Relaxed structures from a DFT study of the Σ13 (320)[001] symmetric tilt grain boundary in bcc Ta

They can include metastable forms and reference structures, such as a clean host or a free molecule. Learned potentials proposed many of the starting structures, and made any amorphous part.

One form of the boundary (Ta60), relaxed in r2SCAN:
60
Lattice="3.3048 0 0 0 11.9157 0 0 0 27.8534" pbc="T T T"
Ta 0.344 1.26 0.307
Ta 1.964 3.543 0.87
Ta 0.308 5.842 1.244
Ta 1.974 8.158 1.598
Ta 0.36 10.449 2.121
Ta 2.005 0.825 2.578
Ta 0.277 3.092 3.201
Ta 1.907 5.365 3.55
Ta 0.311 7.721 3.821
Ta 2.094 10.015 4.479
Ta 0.452 0.394 4.785
Ta 1.821 2.702 5.65
Ta 0.132 4.97 5.883
Ta 1.863 7.33 5.986
Ta 0.687 9.712 6.905
Ta 2.392 0.147 7.017
Ta 1.608 4.867 8.221
Ta 3.268 7.252 8.19
Ta 3.21 2.58 8.326
Ta 1.089 0.203 9.29
Ta 2.738 9.809 9.498
Ta 1.399 7.487 10.379
Ta 3.099 5.134 10.549
Ta 1.398 2.871 10.843
Ta 2.915 0.59 11.492
Ta 1.258 10.214 11.896
Ta 2.988 7.925 12.546
Ta 1.362 5.584 12.871
Ta 2.999 3.299 13.23
Ta 1.311 1.027 13.741
Ta 2.961 10.656 14.234
Ta 1.34 8.372 14.797
Ta 2.996 6.074 15.17
Ta 1.331 3.758 15.525
Ta 2.945 1.467 16.048
Ta 1.3 11.09 16.505
Ta 3.028 8.824 17.128
Ta 1.398 6.551 17.476
Ta 2.994 4.195 17.748
Ta 1.211 1.9 18.406
Ta 2.853 11.522 18.711
Ta 1.484 9.214 19.577
Ta 3.173 6.945 19.809
Ta 1.442 4.585 19.913
Ta 2.618 2.204 20.832
Ta 0.912 11.769 20.944
Ta 0.037 4.664 22.116
Ta 1.697 7.049 22.148
Ta 0.094 9.335 22.253
Ta 2.216 11.712 23.216
Ta 0.566 2.107 23.425
Ta 1.906 4.429 24.306
Ta 0.206 6.781 24.476
Ta 1.907 9.044 24.77
Ta 0.389 11.326 25.419
Ta 2.047 1.701 25.823
Ta 0.317 3.991 26.472
Ta 1.943 6.332 26.798
Ta 0.305 8.617 27.157
Ta 1.993 10.889 27.667

One form of the boundary (Ta56), relaxed in r2SCAN:
{"group": "P2_1", "cell": {"a": 3.305, "b": 26.004, "c": 11.916, "beta": 90.0}, "sites": [["Ta", "2a", 0.0181, 0.7752, 0.4154], ["Ta", "2a", 0.0277, 0.7813, 0.0238], ["Ta", "2a", 0.0359, 0.1869, 0.7777], ["Ta", "2a", 0.0602, 0.8659, 0.2384], ["Ta", "2a", 0.0756, 0.083, 0.9349], ["Ta", "2a", 0.0842, 0.9705, 0.0852], ["Ta", "2a", 0.0929, 0.1084, 0.5476], ["Ta", "2a", 0.0937, 0.0082, 0.7066], ["Ta", "2a", 0.0969, 0.9411, 0.473], ["Ta", "2a", 0.1051, 0.0438, 0.3155], ["Ta", "2a", 0.1097, 0.9041, 0.8593], ["Ta", "2a", 0.134, 0.1447, 0.16], ["Ta", "2a", 0.1644, 0.8266, 0.6326], ["Ta", "2a", 0.2148, 0.2277, 0.3777], ["Ta", "2a", 0.2731, 0.731, 0.8199], ["Ta", "2a", 0.3354, 0.3188, 0.1737], ["Ta", "2a", 0.3659, 0.6342, 0.6471], ["Ta", "2a", 0.3848, 0.4184, 0.3326], ["Ta", "2a", 0.4013, 0.5249, 0.4891], ["Ta", "2a", 0.4018, 0.559, 0.8766], ["Ta", "2a", 0.4114, 0.4921, 0.1031], ["Ta", "2a", 0.4141, 0.455, 0.7246], ["Ta", "2a", 0.4207, 0.3586, 0.5634], ["Ta", "2a", 0.428, 0.5973, 0.2543], ["Ta", "2a", 0.4294, 0.3784, 0.9507], ["Ta", "2a", 0.4405, 0.691, 0.421], ["Ta", "2a", 0.453, 0.6778, 0.0326], ["Ta", "2a", 0.4851, 0.2766, 0.785]]}

One form of the boundary (Ta56), relaxed in r2SCAN:
{"group": "P2_1", "cell": {"a": 3.305, "b": 26.004, "c": 11.916, "beta": 90.0}, "sites": [["Ta", "2a", 0.0149, 0.7768, 0.215], ["Ta", "2a", 0.0469, 0.178, 0.9674], ["Ta", "2a", 0.0596, 0.1911, 0.579], ["Ta", "2a", 0.0706, 0.8785, 0.0493], ["Ta", "2a", 0.0719, 0.0974, 0.7457], ["Ta", "2a", 0.0792, 0.8588, 0.4366], ["Ta", "2a", 0.0859, 0.9552, 0.2754], ["Ta", "2a", 0.0886, 0.9922, 0.8969], ["Ta", "2a", 0.0981, 0.0591, 0.1234], ["Ta", "2a", 0.0986, 0.0251, 0.5109], ["Ta", "2a", 0.1152, 0.9185, 0.6674], ["Ta", "2a", 0.1341, 0.1343, 0.3529], ["Ta", "2a", 0.1647, 0.8189, 0.8263], ["Ta", "2a", 0.2269, 0.2312, 0.1801], ["Ta", "2a", 0.2852, 0.7278, 0.6223], ["Ta", "2a", 0.3356, 0.3268, 0.3674], ["Ta", "2a", 0.3661, 0.6448, 0.84], ["Ta", "2a", 0.3903, 0.4043, 0.1407], ["Ta", "2a", 0.3949, 0.5439, 0.6845], ["Ta", "2a", 0.4031, 0.4413, 0.527], ["Ta", "2a", 0.4063, 0.5084, 0.2934], ["Ta", "2a", 0.4071, 0.6085, 0.4525], ["Ta", "2a", 0.4159, 0.4706, 0.9149], ["Ta", "2a", 0.4244, 0.5831, 0.0651], ["Ta", "2a", 0.4398, 0.366, 0.7616], ["Ta", "2a", 0.4641, 0.687, 0.2223], ["Ta", "2a", 0.4724, 0.2814, 0.9761], ["Ta", "2a", 0.482, 0.2754, 0.5846]]}

One form of the boundary (Ta60), relaxed in r2SCAN:
60
Lattice="3.3048 0 0 0 11.9157 0 0 0 27.895" pbc="T T T"
Ta 0.949 8.224 0.08
Ta 2.597 10.503 0.453
Ta 0.95 0.915 0.646
Ta 2.627 3.245 1.006
Ta 0.996 5.547 1.664
Ta 2.581 7.787 2.475
Ta 0.914 10.037 2.78
Ta 2.581 0.448 2.944
Ta 0.993 2.825 3.163
Ta 2.783 5.166 3.93
Ta 0.882 7.417 4.998
Ta 0.866 0.105 5.24
Ta 2.507 9.71 5.165
Ta 2.572 2.493 5.287
Ta 1.652 4.961 6.373
Ta 2.438 0.105 7.506
Ta 0.733 2.493 7.459
Ta 0.798 9.71 7.581
Ta 2.423 7.417 7.748
Ta 0.522 5.166 8.816
Ta 2.312 2.825 9.583
Ta 0.724 0.448 9.802
Ta 2.391 10.037 9.966
Ta 0.724 7.787 10.271
Ta 2.308 5.547 11.082
Ta 0.678 3.245 11.74
Ta 2.355 0.915 12.1
Ta 0.708 10.503 12.293
Ta 2.356 8.224 12.666
Ta 0.686 5.958 13.347
Ta 2.356 3.692 14.027
Ta 0.708 1.412 14.4
Ta 2.355 11.001 14.593
Ta 0.678 8.67 14.954
Ta 2.308 6.369 15.612
Ta 0.724 4.128 16.422
Ta 2.391 1.879 16.727
Ta 0.724 11.467 16.892
Ta 2.312 9.091 17.11
Ta 0.522 6.75 17.878
Ta 2.423 4.498 18.945
Ta 0.798 2.206 19.113
Ta 0.733 9.422 19.235
Ta 2.438 11.81 19.187
Ta 1.652 6.955 20.321
Ta 2.572 9.422 21.406
Ta 2.507 2.206 21.529
Ta 0.866 11.81 21.454
Ta 0.882 4.498 21.696
Ta 2.783 6.75 22.763
Ta 0.993 9.091 23.531
Ta 2.581 11.467 23.749
Ta 0.914 1.879 23.914
Ta 2.581 4.128 24.219
Ta 0.996 6.369 25.029
Ta 2.627 8.67 25.687
Ta 0.95 11.001 26.048
Ta 2.597 1.412 26.241
Ta 0.949 3.692 26.614
Ta 2.618 5.958 27.294

The cleaved cell (Ta60), relaxed in r2SCAN:
60
Lattice="3.3048 0 0 0 11.9157 0 0 0 40.8534" pbc="T T F"
Ta 3.006 6.905 7.11
Ta 1.351 4.717 7.415
Ta 3.004 2.448 7.838
Ta 1.356 0.198 8.228
Ta 3.016 9.84 8.624
Ta 1.356 7.491 9.139
Ta 3.002 5.195 9.617
Ta 1.348 2.88 10.042
Ta 3.007 0.571 10.446
Ta 1.361 10.225 10.889
Ta 3.013 7.951 11.435
Ta 1.35 5.654 11.909
Ta 2.996 3.34 12.314
Ta 1.347 1.032 12.738
Ta 3.009 10.655 13.209
Ta 1.37 8.402 13.745
Ta 3.019 6.137 14.168
Ta 1.345 3.791 14.569
Ta 2.97 1.49 15.05
Ta 1.325 11.115 15.483
Ta 3.058 8.867 16.12
Ta 1.427 6.608 16.482
Ta 3.013 4.249 16.772
Ta 1.23 1.947 17.4
Ta 2.868 11.567 17.693
Ta 1.514 9.267 18.58
Ta 3.196 6.997 18.814
Ta 1.455 4.637 18.925
Ta 2.633 2.249 19.822
Ta 0.911 11.809 19.932
Ta 0.048 4.706 21.12
Ta 1.717 7.088 21.151
Ta 0.123 9.376 21.264
Ta 2.214 11.743 22.204
Ta 0.568 2.14 22.429
Ta 1.917 4.46 23.303
Ta 0.22 6.81 23.477
Ta 1.924 9.069 23.771
Ta 0.397 11.344 24.401
Ta 2.058 1.721 24.822
Ta 0.332 4.011 25.464
Ta 1.956 6.354 25.806
Ta 0.314 8.629 26.162
Ta 1.997 10.9 26.656
Ta 0.354 1.265 27.165
Ta 2 3.551 27.693
Ta 0.339 5.872 28.112
Ta 1.982 8.164 28.494
Ta 0.329 10.444 28.926
Ta 1.992 0.834 29.448
Ta 0.346 3.128 29.987
Ta 1.996 5.4 30.409
Ta 0.335 7.703 30.786
Ta 1.985 10.002 31.231
Ta 0.335 0.383 31.723
Ta 1.994 2.748 32.241
Ta 0.34 5.02 32.633
Ta 1.99 7.266 33.001
Ta 0.335 9.523 33.44
Ta 1.988 11.708 33.744
